Relaxed structures: Fm-3m Co2FeAl(110) on Pnma SrZrO3(001)

2 cells of Co2FeAl(110) on 1 of SrZrO3(001), with [001] along [100]; the film is strained by +3.2% and +2.8% in the plane and −3.3% along its normal. The learned potential PET-MAD placed the film on the substrate, for up to three pairs of terminations. DFT then relaxed up to 6 Å on each side of the interface, with the rest of the substrate held and the rest of the film rigid, and the same atoms of each slab alone.

The interface (12 Al, 24 Co, 12 Fe, 42 O, 14 Sr and 14 Zr atoms), relaxed in r2SCAN+rVV10:
118
Lattice="5.8258 0 0 0 8.203 0 0 0 44.8" pbc="T T F"
O 1.919 0.054 7.054
O 1.92 4.051 7.053
O 5.608 6.154 7.557
Sr 3.055 6.155 7.765
Sr 3.083 2.054 7.928
O 5.647 2.052 8.002
Zr 0.242 4.15 7.996
Zr 0.242 8.158 7.995
O 4.127 4.293 9.149
O 4.128 8.012 9.149
O 1.122 4.355 9.75
O 1.123 7.947 9.747
O 2.739 2.052 10.421
Zr 2.95 0.008 10.82
Zr 2.95 4.094 10.821
Sr 0.183 2.052 10.882
Sr 5.63 6.154 10.854
O 3.033 6.153 11.23
O 4.588 0.313 12.073
O 4.588 3.789 12.073
O 1.675 0.313 12.509
O 1.675 3.789 12.509
O 0.107 6.152 13.316
Zr 0 0 13.737
Sr 3.091 2.051 13.701
Zr 0 4.102 13.737
Sr 2.735 6.152 13.772
O 5.718 2.051 14.157
O 4.151 4.414 14.964
O 4.151 7.89 14.964
O 1.238 4.414 15.4
O 1.238 7.89 15.4
O 2.806 2.051 16.207
Zr 2.913 0 16.628
Zr 2.913 4.102 16.628
Sr 5.648 6.152 16.592
Sr 0.178 2.051 16.663
O 3.02 6.152 17.048
O 4.588 0.313 17.855
O 4.588 3.789 17.855
O 1.675 0.313 18.291
O 1.675 3.789 18.291
O 0.107 6.152 19.098
Zr 0 0 19.519
Sr 3.091 2.051 19.483
Zr 0 4.102 19.519
Sr 2.735 6.152 19.554
O 5.718 2.051 19.939
O 4.151 4.414 20.746
O 4.151 7.89 20.746
O 1.235 4.402 21.182
O 1.235 7.903 21.183
O 2.799 2.051 22.008
Zr 2.906 0.002 22.401
Zr 2.906 4.099 22.401
Sr 5.648 6.152 22.372
Sr 0.176 2.051 22.454
O 3.023 6.152 22.738
O 4.625 0.27 23.595
O 4.625 3.832 23.595
O 1.696 0.243 24.108
O 1.696 3.859 24.108
O 0.139 6.152 24.903
Sr 2.738 6.152 25.169
Sr 3.051 2.051 25.262
Zr 5.759 4.111 25.306
Zr 5.76 8.194 25.306
O 5.743 2.051 25.592
O 3.983 4.338 26.308
O 3.983 7.966 26.308
Co 0.28 2.053 27.78
Co 0.313 6.154 28.021
Al 1.67 4.115 28.091
Fe 4.704 4.109 28.096
Co 3.275 6.154 28.074
Al 1.67 8.193 28.091
Fe 4.704 8.199 28.097
Co 3.167 2.053 28.173
Co 0.27 0.001 30.03
Co 3.214 0.01 29.989
Fe 1.723 2.053 30.021
Al 4.709 2.053 30.004
Co 0.269 4.104 30.03
Co 3.214 4.096 29.989
Fe 1.763 6.154 30.007
Al 4.677 6.154 30.043
Al 1.753 0.003 31.984
Fe 4.649 0.003 31.999
Co 0.289 2.053 31.988
Co 3.199 2.053 31.968
Al 1.753 4.103 31.984
Fe 4.65 4.103 32
Co 0.302 6.155 31.985
Co 3.197 6.154 31.99
Co 0.288 0.002 33.954
Co 3.201 0.002 33.954
Fe 1.745 2.053 33.954
Al 4.658 2.053 33.954
Co 0.288 4.104 33.954
Co 3.201 4.104 33.954
Fe 1.745 6.155 33.954
Al 4.658 6.155 33.954
Al 1.745 0.002 35.883
Fe 4.658 0.002 35.883
Co 0.288 2.053 35.883
Co 3.201 2.053 35.883
Al 1.745 4.104 35.883
Fe 4.658 4.104 35.883
Co 0.288 6.155 35.883
Co 3.201 6.155 35.883
Co 0.288 0.002 37.813
Co 3.201 0.002 37.813
Fe 1.745 2.053 37.813
Al 4.658 2.053 37.813
Co 0.288 4.104 37.813
Co 3.201 4.104 37.813
Fe 1.745 6.155 37.813
Al 4.658 6.155 37.813

The strained slab of Fm-3m Co2FeAl(110) alone (12 Al, 24 Co and 12 Fe atoms), relaxed in r2SCAN+rVV10:
48
Lattice="5.8258 0 0 0 8.203 0 0 0 23.04" pbc="T T F"
Co 2.717 2.04 6.6
Co 5.634 2.04 6.6
Al 1.263 4.091 6.583
Co 2.717 6.142 6.6
Co 5.634 6.142 6.6
Al 1.263 8.193 6.583
Fe 4.176 4.091 6.701
Fe 4.176 8.192 6.701
Fe 1.263 2.04 8.541
Fe 1.263 6.141 8.541
Al 4.176 2.04 8.575
Co 2.724 4.091 8.557
Co 5.627 4.091 8.557
Al 4.176 6.141 8.575
Co 2.724 8.192 8.557
Co 5.627 8.192 8.557
Co 2.715 2.039 10.52
Co 5.637 2.039 10.52
Al 1.263 4.09 10.529
Fe 4.176 4.09 10.531
Co 2.715 6.141 10.52
Co 5.637 6.141 10.52
Al 1.263 8.192 10.529
Fe 4.176 8.192 10.531
Fe 1.263 2.039 12.485
Al 4.176 2.039 12.485
Co 2.719 4.089 12.485
Co 5.632 4.089 12.485
Fe 1.263 6.14 12.485
Al 4.176 6.14 12.485
Co 2.719 8.191 12.485
Co 5.632 8.191 12.485
Co 2.719 2.039 14.414
Co 5.632 2.039 14.414
Al 1.263 4.089 14.414
Fe 4.176 4.089 14.414
Co 2.719 6.14 14.414
Co 5.632 6.14 14.414
Al 1.263 8.191 14.414
Fe 4.176 8.191 14.414
Fe 1.263 2.039 16.344
Al 4.176 2.039 16.344
Co 2.719 4.089 16.344
Co 5.632 4.089 16.344
Fe 1.263 6.14 16.344
Al 4.176 6.14 16.344
Co 2.719 8.191 16.344
Co 5.632 8.191 16.344

The interface (12 Al, 24 Co, 12 Fe, 42 O, 14 Sr and 14 Zr atoms), relaxed in r2SCAN+rVV10:
118
Lattice="5.8258 0 0 0 8.203 0 0 0 44.8" pbc="T T F"
O 3.854 0.058 6.958
O 1.856 3.995 7.082
O 0.119 6.17 7.634
Sr 2.794 6.202 7.916
Sr 2.951 2.092 8.008
Zr 5.497 8.143 7.983
Zr 0.204 4.144 8.072
O 5.69 2.047 8.196
O 4.084 4.371 9.158
O 1.447 8.005 9.422
O 4.395 7.757 9.548
O 1.12 4.295 9.818
O 2.854 2.05 10.513
Sr 0.147 2.05 10.907
Zr 2.958 4.105 10.899
Sr 5.743 6.191 10.913
Zr 2.89 8.201 10.912
O 2.907 6.142 11.333
O 4.588 0.313 12.143
O 4.588 3.789 12.143
O 1.675 0.313 12.579
O 1.675 3.789 12.579
O 0.107 6.152 13.386
Zr 0 0 13.807
Sr 3.091 2.051 13.771
Zr 0 4.102 13.807
Sr 2.735 6.152 13.842
O 5.718 2.051 14.227
O 4.151 4.414 15.034
O 4.151 7.89 15.034
O 1.238 4.414 15.47
O 1.238 7.89 15.47
O 2.806 2.051 16.277
Zr 2.913 0 16.698
Sr 0.178 2.051 16.733
Zr 2.913 4.102 16.698
Sr 5.648 6.152 16.662
O 3.02 6.152 17.118
O 4.588 0.313 17.925
O 4.588 3.789 17.925
O 1.675 0.313 18.361
O 1.675 3.789 18.361
O 0.107 6.152 19.168
Zr 0 0 19.589
Sr 3.091 2.051 19.553
Zr 0 4.102 19.589
Sr 2.735 6.152 19.625
O 5.718 2.051 20.009
O 4.151 4.414 20.816
O 4.151 7.89 20.816
O 1.271 7.864 21.19
O 1.231 4.36 21.264
O 2.956 2.044 22.102
Sr 0.076 2.072 22.531
Zr 2.902 4.098 22.478
Sr 5.692 6.134 22.486
Zr 2.889 8.196 22.46
O 2.963 6.149 22.825
O 4.642 3.899 23.658
O 1.401 0.367 23.875
O 4.342 0.157 24.019
O 1.665 3.826 24.163
O 0.143 6.159 25.03
Sr 3.011 2.047 25.32
Sr 2.863 6.163 25.286
Zr 0.129 0.018 25.42
Zr 5.746 4.111 25.404
O 5.691 2.042 25.716
O 3.925 4.239 26.292
O 1.974 0.007 26.467
Co 5.748 2.217 28.036
Al 1.393 0.148 28.185
Fe 4.346 4.251 28.179
Co 5.707 6.34 28.189
Fe 4.412 0.144 28.316
Co 2.866 2.221 28.3
Al 1.341 4.289 28.262
Co 2.892 6.313 28.286
Co 2.857 0.163 30.133
Fe 1.381 2.211 30.146
Co 2.881 4.261 30.141
Co 5.777 0.162 30.163
Al 4.352 2.22 30.177
Co 5.739 4.255 30.172
Fe 1.392 6.313 30.163
Al 4.324 6.299 30.22
Al 1.415 0.157 32.147
Fe 4.313 0.159 32.145
Co 2.852 2.207 32.122
Co 5.777 2.206 32.137
Al 1.407 4.255 32.128
Co 2.85 6.306 32.141
Co 5.781 6.309 32.143
Fe 4.306 4.255 32.154
Co 2.859 0.154 34.107
Co 5.772 0.154 34.107
Fe 1.402 2.205 34.107
Al 4.315 2.205 34.107
Co 2.859 4.256 34.107
Co 5.772 4.256 34.107
Fe 1.402 6.306 34.107
Al 4.315 6.306 34.107
Al 1.402 0.154 36.036
Fe 4.315 0.154 36.036
Co 2.859 2.205 36.036
Co 5.772 2.205 36.036
Al 1.402 4.256 36.036
Fe 4.315 4.256 36.036
Co 2.859 6.306 36.036
Co 5.772 6.306 36.036
Co 2.859 0.154 37.966
Co 5.772 0.154 37.966
Fe 1.402 2.205 37.966
Al 4.315 2.205 37.966
Co 2.859 4.256 37.966
Co 5.772 4.256 37.966
Fe 1.402 6.306 37.966
Al 4.315 6.306 37.966
